Relaxed structures from a DFT study of these cases:
- bis(ethylcyclopentadienyl)ruthenium adsorbed on a full inhibitor layer of isopropanol (bound by iPrOH → C3H7O* + ½ H2; 3.8 per nm²) on bare Ru(0001)
- the reaction Ru(EtCp)2 → C14H17Ru* + H* (by C-H scission; Ru(EtCp)2 = bis(ethylcyclopentadienyl)ruthenium) at a full inhibitor layer of isopropanol (bound by iPrOH → C3H7O* + ½ H2; 3.8 per nm²) on bare Ru(0001)
- the reaction [C3H7O]* + Ru(EtCp)2 → EtCp* + [C3H7O]Ru(EtCp) (Ru(EtCp)2 = bis(ethylcyclopentadienyl)ruthenium) at a full inhibitor layer of isopropanol (bound by iPrOH → C3H7O* + ½ H2; 3.8 per nm²) on bare Ru(0001)
- bis(ethylcyclopentadienyl)ruthenium adsorbed on a full inhibitor layer of isopropanol (bound by iPrOH → C3H7O* + ½ H2; 3.8 per nm²), less one molecule per cell, on bare Ru(0001)
- the reaction Ru(EtCp)2 → C14H17Ru* + H* (by C-H scission; Ru(EtCp)2 = bis(ethylcyclopentadienyl)ruthenium) at a full inhibitor layer of isopropanol (bound by iPrOH → C3H7O* + ½ H2; 3.8 per nm²), less one molecule per cell, on bare Ru(0001)

They can include metastable forms and reference structures, such as a clean host or a free molecule. Learned potentials proposed many of the starting structures, and made any amorphous part.

A slab (C32H60O6Ru101), relaxed in r2SCAN+rVV10 with the first 50 atoms held:
199
Lattice="13.485 0 0 -6.7425 11.6784 0 0 0 30" pbc="T T F"
Ru 0 1.557 6
Ru 2.697 1.557 6
Ru 5.394 1.557 6
Ru 8.091 1.557 6
Ru 10.788 1.557 6
Ru -1.349 3.893 6
Ru 1.348 3.893 6
Ru 4.045 3.893 6
Ru 6.742 3.893 6
Ru 9.439 3.893 6
Ru -2.697 6.229 6
Ru 0 6.229 6
Ru 2.697 6.229 6
Ru 5.394 6.229 6
Ru 8.091 6.229 6
Ru -4.046 8.564 6
Ru -1.349 8.564 6
Ru 1.348 8.564 6
Ru 4.045 8.564 6
Ru 6.742 8.564 6
Ru -5.394 10.9 6
Ru -2.697 10.9 6
Ru 0 10.9 6
Ru 2.697 10.9 6
Ru 5.394 10.9 6
Ru 1.348 0.779 8.126
Ru 4.045 0.779 8.126
Ru 6.742 0.779 8.126
Ru 9.439 0.779 8.126
Ru 12.136 0.779 8.126
Ru 0 3.114 8.126
Ru 2.697 3.114 8.126
Ru 5.394 3.114 8.126
Ru 8.091 3.114 8.126
Ru 10.788 3.114 8.126
Ru -1.349 5.45 8.126
Ru 1.348 5.45 8.126
Ru 4.045 5.45 8.126
Ru 6.742 5.45 8.126
Ru 9.439 5.45 8.126
Ru -2.697 7.786 8.126
Ru 0 7.786 8.126
Ru 2.697 7.786 8.126
Ru 5.394 7.786 8.126
Ru 8.091 7.786 8.126
Ru -4.046 10.121 8.126
Ru -1.349 10.121 8.126
Ru 1.348 10.121 8.126
Ru 4.045 10.121 8.126
Ru 6.742 10.121 8.126
Ru 10.787 1.554 10.228
Ru 1.349 3.894 10.219
Ru 0.008 6.228 10.244
Ru 4.049 8.548 10.22
Ru -1.351 8.568 10.247
Ru -5.391 10.895 10.214
Ru -0.004 10.896 10.232
Ru -0.004 1.549 10.276
Ru 2.688 1.562 10.265
Ru 5.404 1.571 10.257
Ru 8.089 1.555 10.26
Ru -1.36 3.886 10.277
Ru 4.048 3.869 10.257
Ru 6.722 3.885 10.255
Ru 9.445 3.892 10.257
Ru -2.708 6.23 10.251
Ru 2.674 6.234 10.26
Ru 5.406 6.229 10.258
Ru 8.094 6.228 10.252
Ru -4.039 8.567 10.268
Ru 1.349 8.56 10.263
Ru 6.735 8.558 10.26
Ru -2.697 10.878 10.269
Ru 2.696 10.902 10.264
Ru 5.392 10.9 10.267
Ru 1.337 0.721 12.303
Ru 6.745 0.716 12.296
Ru 4.049 0.802 12.285
Ru 9.492 0.768 12.312
Ru 12.071 0.801 12.331
Ru 0.026 3.132 12.295
Ru 2.638 3.118 12.342
Ru 8.094 3.123 12.302
Ru 10.798 3.128 12.293
Ru 1.354 5.432 12.306
Ru -1.385 5.463 12.301
Ru 4.037 5.469 12.27
Ru 6.762 5.457 12.322
Ru 9.45 5.457 12.289
Ru -2.657 7.764 12.315
Ru -0.02 7.765 12.302
Ru 2.716 7.778 12.303
Ru 5.376 7.778 12.32
Ru 8.1 7.755 12.283
Ru -4.07 10.113 12.306
Ru 1.331 10.123 12.283
Ru 4.052 10.05 12.288
Ru 6.796 10.139 12.295
Ru -1.321 10.162 12.325
Ru 5.455 3.126 12.455
H 4.054 3.867 13.322
O 1.283 3.727 13.882
O -1.33 7.149 13.9
O 3.986 8.423 13.904
O -5.382 10.756 13.922
O 10.72 1.039 14.026
O -0.404 11.212 14.026
C 6.599 3.734 14.107
H 4.362 1.452 14.154
H -2.969 11.403 14.519
H 8.088 2.074 14.598
C 7.839 3.127 14.633
H 5.849 5.829 14.643
C 6.661 5.113 14.657
H 7.635 8.208 14.66
H 2.382 6.536 14.842
H 4.288 10.84 14.775
C 4.346 0.588 14.873
H 1.159 2.064 15.031
H -1.74 8.783 15.017
H 0.677 8.433 15.125
H 1.897 11.41 15.09
C 5.77 0.182 15.172
C 10.755 0.157 15.154
C 1.197 3.151 15.192
H -0.937 3.328 15.236
C -1.367 7.767 15.194
H -4.232 8.745 15.173
C -5.712 10.284 15.243
H 10.67 4.549 15.252
C 3.664 8.218 15.289
H 6.688 10.374 15.308
H 6.362 1.087 15.356
H 10.326 2.859 15.441
C 8.63 4.09 15.36
C 7.898 5.309 15.37
H 4.005 6.086 15.381
C 8.184 8.837 15.377
H 3.337 3.315 15.468
C 3.191 6.802 15.527
H 2.848 8.917 15.512
H 12.75 0.828 15.59
H -3.236 6.787 15.578
H 3.816 1.002 15.729
C 9.392 0.062 15.813
C -0.079 3.618 15.842
C 10.035 3.847 15.803
H 8.218 6.24 15.81
H 0.439 6.81 15.801
C 0.032 7.821 15.763
H -0.07 4.707 15.933
C 2.41 3.513 16.009
H 5.665 7.817 15.96
H 5.217 9.529 16.032
C 11.819 0.636 16.125
C -2.312 7.021 16.107
H 1.554 0.501 16.164
H 9.085 1.028 16.227
C 4.853 8.516 16.175
H 2.377 4.572 16.262
H -1.563 10.13 16.342
Ru 6.748 3.834 16.431
H -1.858 6.091 16.448
H 7.978 8.47 16.387
C -0.891 10.985 16.411
C -5.091 11.111 16.356
H -4.037 10.87 16.491
H 11.506 1.557 16.618
H 2.832 6.707 16.557
H 0.126 10.621 16.559
H 2.685 11.019 16.635
H -0.176 3.181 16.838
H 0.027 8.233 16.775
H 2.411 2.942 16.941
H 5.26 11.566 16.9
H -2.551 7.627 16.986
H 4.582 1.997 17.221
H 4.566 8.404 17.224
C 10.293 3.959 17.299
H -5.613 10.885 17.29
H -1.183 11.564 17.289
H -2.123 3.952 17.514
H 4.164 4.64 17.545
C 5.287 2.704 17.619
H 9.874 4.879 17.71
H 9.837 3.118 17.825
C 5.062 4.1 17.8
H 8.293 6.556 17.999
H 7.091 1.445 18.078
C 6.611 2.412 18.074
H 5.774 6.735 18.151
C 6.227 4.684 18.383
C 7.182 3.632 18.551
C 6.346 6.105 18.836
H 8.165 3.743 18.976
C 7.772 6.626 18.955
H 7.777 7.67 19.271
H 8.346 6.056 19.688
H 5.85 6.191 19.812

A slab (C18H42O6Ru100), relaxed in r2SCAN+rVV10 with the first 50 atoms held:
166
Lattice="13.485 0 0 -6.7425 11.6784 0 0 0 25" pbc="T T F"
Ru 0 1.557 6
Ru 2.697 1.557 6
Ru 5.394 1.557 6
Ru 8.091 1.557 6
Ru 10.788 1.557 6
Ru -1.349 3.893 6
Ru 1.348 3.893 6
Ru 4.045 3.893 6
Ru 6.742 3.893 6
Ru 9.439 3.893 6
Ru -2.697 6.229 6
Ru 0 6.229 6
Ru 2.697 6.229 6
Ru 5.394 6.229 6
Ru 8.091 6.229 6
Ru -4.046 8.564 6
Ru -1.349 8.564 6
Ru 1.348 8.564 6
Ru 4.045 8.564 6
Ru 6.742 8.564 6
Ru -5.394 10.9 6
Ru -2.697 10.9 6
Ru 0 10.9 6
Ru 2.697 10.9 6
Ru 5.394 10.9 6
Ru 1.348 0.779 8.126
Ru 4.045 0.779 8.126
Ru 6.742 0.779 8.126
Ru 9.439 0.779 8.126
Ru 12.136 0.779 8.126
Ru 0 3.114 8.126
Ru 2.697 3.114 8.126
Ru 5.394 3.114 8.126
Ru 8.091 3.114 8.126
Ru 10.788 3.114 8.126
Ru -1.349 5.45 8.126
Ru 1.348 5.45 8.126
Ru 4.045 5.45 8.126
Ru 6.742 5.45 8.126
Ru 9.439 5.45 8.126
Ru -2.697 7.786 8.126
Ru 0 7.786 8.126
Ru 2.697 7.786 8.126
Ru 5.394 7.786 8.126
Ru 8.091 7.786 8.126
Ru -4.046 10.121 8.126
Ru -1.349 10.121 8.126
Ru 1.348 10.121 8.126
Ru 4.045 10.121 8.126
Ru 6.742 10.121 8.126
Ru 5.402 1.568 10.246
Ru 10.79 1.563 10.216
Ru 1.354 3.895 10.227
Ru 6.737 3.898 10.248
Ru -2.704 6.23 10.242
Ru 4.047 8.55 10.218
Ru -1.351 8.577 10.246
Ru -5.387 10.895 10.22
Ru -0.003 10.898 10.218
Ru 0.003 1.555 10.284
Ru 2.694 1.558 10.26
Ru 8.083 1.557 10.251
Ru -1.355 3.89 10.294
Ru 4.054 3.878 10.253
Ru 9.451 3.9 10.26
Ru 0.011 6.219 10.252
Ru 2.682 6.233 10.266
Ru 5.409 6.234 10.259
Ru 8.094 6.223 10.255
Ru -4.048 8.568 10.263
Ru 1.356 8.563 10.272
Ru 6.734 8.553 10.268
Ru -2.693 10.884 10.268
Ru 2.698 10.896 10.273
Ru 5.391 10.896 10.274
Ru 1.358 0.72 12.316
Ru 4.054 0.822 12.275
Ru 6.741 0.772 12.31
Ru 9.47 0.805 12.291
Ru 12.097 0.793 12.312
Ru 0.068 3.14 12.324
Ru 2.692 3.113 12.313
Ru 5.407 3.112 12.303
Ru 8.046 3.143 12.286
Ru 10.782 3.11 12.342
Ru 1.381 5.426 12.323
Ru 4.086 5.419 12.273
Ru 6.757 5.438 12.315
Ru 9.41 5.428 12.305
Ru -1.384 5.484 12.312
Ru -0.018 7.749 12.292
Ru 8.086 7.722 12.293
Ru -2.669 7.781 12.304
Ru 2.702 7.784 12.311
Ru 5.392 7.772 12.339
Ru -4.053 10.118 12.32
Ru 4.051 10.059 12.315
Ru 6.784 10.135 12.303
Ru -1.338 10.158 12.322
Ru 1.314 10.165 12.311
O 10.723 1.535 13.831
O -1.376 7.096 13.845
O 1.464 3.738 13.932
O 3.987 8.437 13.857
O -5.403 10.734 13.889
O 0.065 11.022 13.88
H 3.627 2.395 14.838
H 7.94 8.239 14.8
H 3.162 6.158 14.937
H 7.455 0.838 15.111
H 1.198 2.134 15.131
H -3.92 8.862 15.146
H 5.007 0.675 15.226
H 8.749 2.572 15.219
C 1.636 3.132 15.235
H 0.699 7.928 15.193
C 0.238 11.535 15.223
C 10.576 1.424 15.26
H 4.902 6.328 15.257
C -1.344 7.304 15.26
C 3.804 8.182 15.262
C -5.465 10.349 15.279
H 10.084 0.461 15.435
H 12.556 0.617 15.429
H 0.473 6.198 15.363
H -1.69 8.334 15.431
C -4.972 8.927 15.438
H 2.048 10.418 15.421
H -3.301 6.442 15.509
C 3.909 6.697 15.531
H 2.789 8.518 15.497
C 3.105 3.002 15.583
H 10.194 3.514 15.572
H 3.582 3.984 15.61
H 6.965 10.405 15.558
H -3.703 11.511 15.63
H -1.039 2.366 15.657
H -1.965 5.302 15.696
C 0.097 7.165 15.691
C 5.618 0.019 15.849
C 9.702 2.555 15.755
H 5.816 8.628 15.827
H 4.748 10.047 15.756
C 11.957 1.417 15.871
C -2.292 6.322 15.913
H -1.618 10.724 15.923
H -0.102 4.183 15.983
C 4.81 8.993 16.041
C 1.153 10.629 16.011
C -4.662 11.326 16.112
H 1.556 0.595 16.22
C 0.9 3.905 16.308
H 0.659 9.688 16.253
H 8.405 8.596 16.475
H 3.215 2.531 16.563
H 1.446 4.811 16.575
H 3.731 6.487 16.59
H 5.694 0.454 16.848
H 9.506 2.453 16.825
H 0.213 7.251 16.776
H 1.453 11.114 16.944
H 11.909 1.276 16.954
H -2.322 6.464 16.996
H 4.627 8.907 17.115
H -4.48 10.92 17.11
H 0.811 3.287 17.205

A slab (C18H42O6Ru100), relaxed in r2SCAN+rVV10 with the first 50 atoms held:
166
Lattice="13.485 0 0 -6.7425 11.6784 0 0 0 25" pbc="T T F"
Ru 0 1.557 6
Ru 2.697 1.557 6
Ru 5.394 1.557 6
Ru 8.091 1.557 6
Ru 10.788 1.557 6
Ru -1.349 3.893 6
Ru 1.348 3.893 6
Ru 4.045 3.893 6
Ru 6.742 3.893 6
Ru 9.439 3.893 6
Ru -2.697 6.229 6
Ru 0 6.229 6
Ru 2.697 6.229 6
Ru 5.394 6.229 6
Ru 8.091 6.229 6
Ru -4.046 8.564 6
Ru -1.349 8.564 6
Ru 1.348 8.564 6
Ru 4.045 8.564 6
Ru 6.742 8.564 6
Ru -5.394 10.9 6
Ru -2.697 10.9 6
Ru 0 10.9 6
Ru 2.697 10.9 6
Ru 5.394 10.9 6
Ru 1.348 0.779 8.126
Ru 4.045 0.779 8.126
Ru 6.742 0.779 8.126
Ru 9.439 0.779 8.126
Ru 12.136 0.779 8.126
Ru 0 3.114 8.126
Ru 2.697 3.114 8.126
Ru 5.394 3.114 8.126
Ru 8.091 3.114 8.126
Ru 10.788 3.114 8.126
Ru -1.349 5.45 8.126
Ru 1.348 5.45 8.126
Ru 4.045 5.45 8.126
Ru 6.742 5.45 8.126
Ru 9.439 5.45 8.126
Ru -2.697 7.786 8.126
Ru 0 7.786 8.126
Ru 2.697 7.786 8.126
Ru 5.394 7.786 8.126
Ru 8.091 7.786 8.126
Ru -4.046 10.121 8.126
Ru -1.349 10.121 8.126
Ru 1.348 10.121 8.126
Ru 4.045 10.121 8.126
Ru 6.742 10.121 8.126
Ru -0.002 1.571 10.242
Ru 5.392 1.567 10.249
Ru 10.786 1.554 10.244
Ru 9.435 3.902 10.239
Ru 0.006 6.234 10.237
Ru 5.386 6.226 10.246
Ru 8.098 6.224 10.244
Ru 1.328 8.558 10.246
Ru -5.384 10.892 10.241
Ru -2.708 10.898 10.246
Ru 5.389 10.901 10.242
Ru 2.695 1.566 10.273
Ru 8.085 1.555 10.258
Ru -1.341 3.889 10.251
Ru 1.356 3.896 10.263
Ru 4.043 3.889 10.261
Ru 6.741 3.885 10.273
Ru -2.707 6.232 10.254
Ru 2.698 6.219 10.257
Ru -4.041 8.567 10.259
Ru -1.343 8.562 10.272
Ru 4.061 8.565 10.25
Ru 6.745 8.568 10.252
Ru 0.008 10.895 10.265
Ru 2.698 10.911 10.257
Ru 1.331 0.788 12.31
Ru 4.066 0.781 12.311
Ru 6.697 0.76 12.321
Ru 9.436 0.821 12.319
Ru 12.192 0.758 12.296
Ru -0.001 3.13 12.291
Ru 2.703 3.127 12.313
Ru 8.108 3.103 12.322
Ru 10.771 3.099 12.309
Ru 5.378 3.156 12.308
Ru -1.391 5.429 12.282
Ru 4.022 5.412 12.304
Ru 6.731 5.466 12.315
Ru 9.466 5.468 12.299
Ru -0.012 7.716 12.349
Ru -2.718 7.787 12.297
Ru 2.745 7.822 12.283
Ru 5.447 7.75 12.313
Ru 8.094 7.782 12.329
Ru -4.048 10.075 12.298
Ru -1.374 10.143 12.321
Ru 1.379 10.112 12.314
Ru 3.997 10.101 12.308
Ru 6.744 10.169 12.313
Ru 1.338 5.489 12.357
O 5.362 0.024 13.854
O 13.42 0.021 13.868
O 9.496 2.339 13.861
O 6.753 7.006 13.867
O 2.864 9.249 13.906
O 0.646 6.613 14.066
H -0.997 5.342 14.337
C -0.258 5.958 14.938
H 4.565 9.077 15.02
H -0.592 2.268 15.115
H 3.295 6.942 15.146
H -1.627 7.608 15.066
H 1.072 4.284 15.18
C 3.481 9.088 15.203
C 5.285 0.021 15.287
C 13.087 0.133 15.261
H 3.218 0.618 15.281
C 9.598 2.355 15.291
H 10.949 4.03 15.309
C 6.782 6.964 15.306
H -3.255 10.543 15.307
H 0.424 10.667 15.321
H 5.263 11.649 15.325
H 8.009 0.927 15.445
H 9.236 4.458 15.414
H 6.894 4.824 15.379
H 5.245 5.453 15.401
H 8.884 6.509 15.396
H 8.523 8.231 15.402
H -0.983 9.632 15.533
H 3.208 11.197 15.5
H 5.638 1.006 15.616
H 10.393 1.643 15.552
H 1.007 1.72 15.639
H 7.493 2.61 15.601
H 6.804 9.751 15.61
C -0.066 1.531 15.731
C 9.991 3.741 15.746
C -1.068 6.952 15.74
H 6.104 7.755 15.652
C -2.898 11.503 15.697
C 0.512 4.982 15.808
C 6.258 5.622 15.772
C 8.19 7.261 15.778
C 3.054 7.774 15.814
C -0.556 10.6 15.797
C 8.277 1.896 15.866
H 1.974 7.772 15.969
C 7.057 10.724 16.032
H -5.349 10.856 15.97
C 3.13 10.274 16.078
H 1.221 5.531 16.433
H -1.78 6.429 16.384
H -0.41 7.559 16.366
H -0.165 4.419 16.453
H 2.111 10.189 16.457
H -0.363 1.67 16.774
H 10.064 3.786 16.836
H 3.558 7.621 16.772
H -2.995 11.5 16.786
H 6.251 5.57 16.864
H 8.236 7.266 16.87
H 3.81 10.334 16.932
H -0.435 10.656 16.882
H 8.33 1.808 16.954
H 6.76 10.742 17.084

A slab (C22H44O5Ru100), relaxed in r2SCAN+rVV10 with the first 50 atoms held:
171
Lattice="13.485 0 0 -6.7425 11.6784 0 0 0 30" pbc="T T F"
Ru 0 1.557 6
Ru 2.697 1.557 6
Ru 5.394 1.557 6
Ru 8.091 1.557 6
Ru 10.788 1.557 6
Ru -1.349 3.893 6
Ru 1.348 3.893 6
Ru 4.045 3.893 6
Ru 6.742 3.893 6
Ru 9.439 3.893 6
Ru -2.697 6.229 6
Ru 0 6.229 6
Ru 2.697 6.229 6
Ru 5.394 6.229 6
Ru 8.091 6.229 6
Ru -4.046 8.564 6
Ru -1.349 8.564 6
Ru 1.348 8.564 6
Ru 4.045 8.564 6
Ru 6.742 8.564 6
Ru -5.394 10.9 6
Ru -2.697 10.9 6
Ru 0 10.9 6
Ru 2.697 10.9 6
Ru 5.394 10.9 6
Ru 1.348 0.779 8.126
Ru 4.045 0.779 8.126
Ru 6.742 0.779 8.126
Ru 9.439 0.779 8.126
Ru 12.136 0.779 8.126
Ru 0 3.114 8.126
Ru 2.697 3.114 8.126
Ru 5.394 3.114 8.126
Ru 8.091 3.114 8.126
Ru 10.788 3.114 8.126
Ru -1.349 5.45 8.126
Ru 1.348 5.45 8.126
Ru 4.045 5.45 8.126
Ru 6.742 5.45 8.126
Ru 9.439 5.45 8.126
Ru -2.697 7.786 8.126
Ru 0 7.786 8.126
Ru 2.697 7.786 8.126
Ru 5.394 7.786 8.126
Ru 8.091 7.786 8.126
Ru -4.046 10.121 8.126
Ru -1.349 10.121 8.126
Ru 1.348 10.121 8.126
Ru 4.045 10.121 8.126
Ru 6.742 10.121 8.126
Ru -0.001 1.571 10.247
Ru 10.788 1.558 10.25
Ru -1.346 3.886 10.248
Ru 9.434 3.898 10.226
Ru 0.005 6.231 10.237
Ru 5.39 6.229 10.236
Ru 8.095 6.23 10.245
Ru 1.323 8.565 10.244
Ru 4.064 8.564 10.235
Ru 6.75 8.575 10.244
Ru -5.392 10.904 10.233
Ru 2.687 1.574 10.266
Ru 5.403 1.561 10.278
Ru 8.073 1.555 10.26
Ru 1.356 3.895 10.263
Ru 4.039 3.889 10.255
Ru 6.732 3.887 10.261
Ru -2.703 6.228 10.252
Ru 2.701 6.21 10.277
Ru -4.045 8.563 10.264
Ru -1.349 8.569 10.267
Ru -2.698 10.89 10.254
Ru -0.001 10.903 10.261
Ru 2.698 10.914 10.261
Ru 5.402 10.892 10.253
Ru 1.306 0.769 12.318
Ru 4.02 0.796 12.273
Ru 9.437 0.823 12.308
Ru 12.12 0.79 12.281
Ru -0.01 3.108 12.288
Ru 2.656 3.128 12.309
Ru 5.377 3.093 12.311
Ru 8.122 3.101 12.308
Ru 10.759 3.11 12.312
Ru -1.388 5.424 12.273
Ru 6.761 5.432 12.297
Ru 9.459 5.486 12.289
Ru -0.011 7.713 12.332
Ru -2.725 7.782 12.296
Ru 2.701 7.821 12.251
Ru 5.409 7.783 12.307
Ru 8.136 7.793 12.303
Ru -4.034 10.074 12.278
Ru -1.341 10.146 12.349
Ru 1.409 10.098 12.298
Ru 4.017 10.109 12.305
Ru 6.795 10.187 12.332
Ru 6.687 0.732 12.362
Ru 1.292 5.478 12.356
Ru 4.061 5.452 12.386
O 9.459 2.424 13.888
O 2.751 9.356 13.885
O -5.983 11.331 14.045
O 0.596 6.612 14.075
O -0.742 11.304 14.077
H -1.129 5.439 14.28
C 6.502 6.986 14.339
H 3.352 0.566 14.368
C 6.539 5.54 14.426
C 5.133 7.413 14.41
H 12.371 0.459 14.468
H 5.231 2.92 14.476
C 4.297 6.208 14.529
C 5.159 5.08 14.571
H 7.348 7.62 14.612
H 2.762 3.541 14.653
H 4.844 8.367 14.813
H -3.19 10.531 14.848
H 0.674 2.125 14.939
H 7.362 5.025 14.902
C -0.402 6.045 14.906
H 3.286 6.218 14.919
H -1.554 7.87 14.92
C 13.318 0.155 14.997
H 1.776 11.469 15.069
H 3.542 11.542 15.066
C -2.942 11.564 15.122
C 5.296 0.062 15.249
C 4.864 3.734 15.151
H 11.165 4.007 15.216
H 9.565 4.755 15.182
C 9.552 2.598 15.309
H 0.754 4.282 15.296
C 2.734 9.584 15.302
H 5.517 1.128 15.375
H 0.663 9.108 15.395
H 5.873 9.856 15.416
H 7.67 1.563 15.501
C 3.426 3.472 15.531
C 2.678 11.068 15.537
C 10.157 3.947 15.628
C -1.236 7.091 15.622
C 0.378 1.385 15.688
H 10.232 1.818 15.67
H 7.573 3.303 15.745
H 3.671 9.199 15.72
H 1.72 7.756 15.775
C 8.183 2.421 15.932
C 0.246 5.064 15.86
C 1.583 8.826 15.907
H 3.31 2.477 15.959
H 5.5 3.617 16.04
H -2.13 6.623 16.042
C 6.241 10.72 15.967
H 3.295 0.12 16.063
H 1.249 1.13 16.295
H -0.383 1.828 16.336
H 3.072 4.206 16.257
H -0.67 7.552 16.434
H -1.168 9.936 16.402
H -0.493 4.605 16.52
H 0.981 5.589 16.476
H 7.147 10.424 16.503
C -0.937 11 16.474
H 0.139 11.116 16.585
H 2.672 11.304 16.604
H 10.2 4.1 16.711
H 5.487 11.032 16.692
H 8.264 2.28 17.013
H 1.486 9.054 16.972
H -1.419 11.397 17.371

A molecule (C10H16ORu), relaxed in r2SCAN+rVV10:
28
C10H16ORu
C 2.464 0.663 -1.245
C 1.565 0.458 -2.451
C 1.015 1.766 -2.992
O 0.486 -0.386 -2.097
H 2.814 -0.296 -0.862
H 3.329 1.278 -1.501
H 1.899 1.163 -0.453
H 2.127 -0.057 -3.242
H 0.359 1.58 -3.843
H 0.435 2.266 -2.213
H 1.823 2.429 -3.31
Ru -0.855 -0.68 -0.855
C -1.773 -1.703 0.798
C -0.883 -0.666 1.24
C 0.289 -0.835 2.148
C -0.121 -0.764 3.621
C -1.391 0.577 0.715
C -2.562 0.285 -0.063
C -2.797 -1.122 0.005
H -1.644 -2.758 0.993
H 0.766 -1.797 1.939
H 1.029 -0.062 1.927
H -0.844 -1.544 3.861
H -0.582 0.199 3.85
H 0.745 -0.89 4.273
H -0.961 1.554 0.881
H -3.157 0.999 -0.612
H -3.577 -1.657 -0.515

A slab (C29H53O5Ru101), relaxed in r2SCAN+rVV10 with the first 50 atoms held:
188
Lattice="13.485 0 0 -6.7425 11.6784 0 0 0 27.5" pbc="T T F"
Ru 0 1.557 6
Ru 2.697 1.557 6
Ru 5.394 1.557 6
Ru 8.091 1.557 6
Ru 10.788 1.557 6
Ru -1.349 3.893 6
Ru 1.348 3.893 6
Ru 4.045 3.893 6
Ru 6.742 3.893 6
Ru 9.439 3.893 6
Ru -2.697 6.229 6
Ru 0 6.229 6
Ru 2.697 6.229 6
Ru 5.394 6.229 6
Ru 8.091 6.229 6
Ru -4.046 8.564 6
Ru -1.349 8.564 6
Ru 1.348 8.564 6
Ru 4.045 8.564 6
Ru 6.742 8.564 6
Ru -5.394 10.9 6
Ru -2.697 10.9 6
Ru 0 10.9 6
Ru 2.697 10.9 6
Ru 5.394 10.9 6
Ru 1.348 0.779 8.126
Ru 4.045 0.779 8.126
Ru 6.742 0.779 8.126
Ru 9.439 0.779 8.126
Ru 12.136 0.779 8.126
Ru 0 3.114 8.126
Ru 2.697 3.114 8.126
Ru 5.394 3.114 8.126
Ru 8.091 3.114 8.126
Ru 10.788 3.114 8.126
Ru -1.349 5.45 8.126
Ru 1.348 5.45 8.126
Ru 4.045 5.45 8.126
Ru 6.742 5.45 8.126
Ru 9.439 5.45 8.126
Ru -2.697 7.786 8.126
Ru 0 7.786 8.126
Ru 2.697 7.786 8.126
Ru 5.394 7.786 8.126
Ru 8.091 7.786 8.126
Ru -4.046 10.121 8.126
Ru -1.349 10.121 8.126
Ru 1.348 10.121 8.126
Ru 4.045 10.121 8.126
Ru 6.742 10.121 8.126
Ru 10.786 1.561 10.216
Ru 1.361 3.904 10.215
Ru 6.739 3.897 10.245
Ru -2.701 6.236 10.249
Ru 4.047 8.553 10.212
Ru -5.382 10.897 10.213
Ru -0.01 10.897 10.221
Ru 0.008 1.56 10.268
Ru 2.698 1.567 10.258
Ru 5.407 1.562 10.253
Ru 8.084 1.555 10.258
Ru -1.35 3.892 10.277
Ru 4.046 3.878 10.258
Ru 9.441 3.898 10.26
Ru 0.004 6.23 10.259
Ru 2.685 6.241 10.271
Ru 5.408 6.235 10.257
Ru 8.098 6.22 10.254
Ru -4.037 8.566 10.277
Ru -1.357 8.565 10.271
Ru 1.353 8.56 10.281
Ru 6.739 8.552 10.262
Ru -2.695 10.884 10.272
Ru 2.692 10.899 10.273
Ru 5.394 10.897 10.262
Ru 1.348 0.738 12.303
Ru 4.048 0.833 12.276
Ru 6.746 0.773 12.323
Ru 9.482 0.792 12.309
Ru 12.097 0.796 12.294
Ru 0.065 3.129 12.294
Ru 2.701 3.113 12.329
Ru 5.409 3.122 12.303
Ru 8.036 3.128 12.283
Ru 10.779 3.072 12.301
Ru 1.371 5.445 12.328
Ru 4.095 5.426 12.274
Ru 6.735 5.441 12.302
Ru 9.416 5.431 12.304
Ru -1.384 5.452 12.308
Ru 8.062 7.743 12.282
Ru -2.719 7.796 12.339
Ru 0.056 7.762 12.289
Ru 2.701 7.79 12.348
Ru 5.415 7.782 12.341
Ru -4.052 10.129 12.336
Ru -1.34 10.139 12.331
Ru 4.055 10.066 12.295
Ru 6.786 10.143 12.293
Ru 1.3 10.153 12.315
O 4.099 8.587 13.842
O 10.822 1.492 13.875
O 1.499 3.982 13.915
O -5.464 10.93 13.852
O -0.082 10.982 13.895
H -0.894 4.624 14.64
C -1.653 6.764 14.616
H -0.737 7.341 14.58
C -1.729 5.311 14.665
H 7.617 6.615 14.731
C -2.967 7.276 14.95
C 10.394 4.965 14.99
H -3.224 8.317 15.047
H 4.911 0.919 15.119
H 3.509 2.756 15.133
H 10.016 3.961 15.082
H 7.598 4.193 15.145
H 3.961 4.455 15.062
H 2.097 6.232 15.059
H 6.515 1.643 15.179
H -0.552 1.935 15.245
C 9.632 6.161 15.191
H 2.571 10.155 15.221
C -5.782 11.05 15.246
H 11.183 0.082 15.284
H 8.812 0.901 15.33
C 10.932 1.152 15.266
H 1.816 1.332 15.33
C 1.843 4.129 15.312
C 4.231 8.805 15.258
H 7.271 8.951 15.27
C -0.249 11.162 15.314
H 6.668 11.409 15.282
H 5.658 7.215 15.414
H 4.978 9.605 15.363
H -2.067 10.046 15.354
C 5.894 0.845 15.595
C 3.289 3.74 15.551
C 8.193 6.226 15.59
H 2.141 8.502 15.677
H -0.626 9.072 15.71
H 2.915 0.039 15.831
C 1.591 5.556 15.756
H 0.531 5.804 15.768
C 2.898 9.282 15.793
H 0.752 11.102 15.756
C 1.881 0.39 15.876
C 9.593 1.349 15.945
C 12.059 1.945 15.903
H 1.183 3.442 15.861
H 4.018 6.748 15.871
C 4.753 7.551 15.923
C 7.784 9.688 15.893
C -1.1 10.041 15.866
C 7.611 4.881 15.998
H -4.659 9.381 16.01
H 9.354 2.406 16.075
H -1.72 2.981 16.082
H 6.578 4.995 16.335
H 8.077 6.958 16.394
H 3.504 3.729 16.624
H 5.78 1.001 16.672
Ru -2.218 6.097 16.651
H 8.19 4.423 16.805
H 1.988 5.716 16.763
H 2.977 9.553 16.85
H 1.614 0.563 16.922
H 9.588 0.874 16.93
H 12.341 1.503 16.863
H 7.317 9.703 16.882
H -1.262 10.176 16.939
H 4.988 7.747 16.973
H 0.166 7.166 17.944
H -0.192 4.486 17.971
H -4.708 8.298 18.138
C -0.944 5.232 18.184
C -0.755 6.649 18.165
C -2.311 4.977 18.509
H 8.431 5.797 18.538
C -2.006 7.259 18.485
H -2.189 8.32 18.546
H 10.715 4.002 18.597
C -2.978 6.231 18.705
C 8.623 7.862 19.126
C 9.09 6.414 19.154
H 7.561 7.933 19.365
H -4.314 8.47 19.848
H 8.999 6.022 20.175
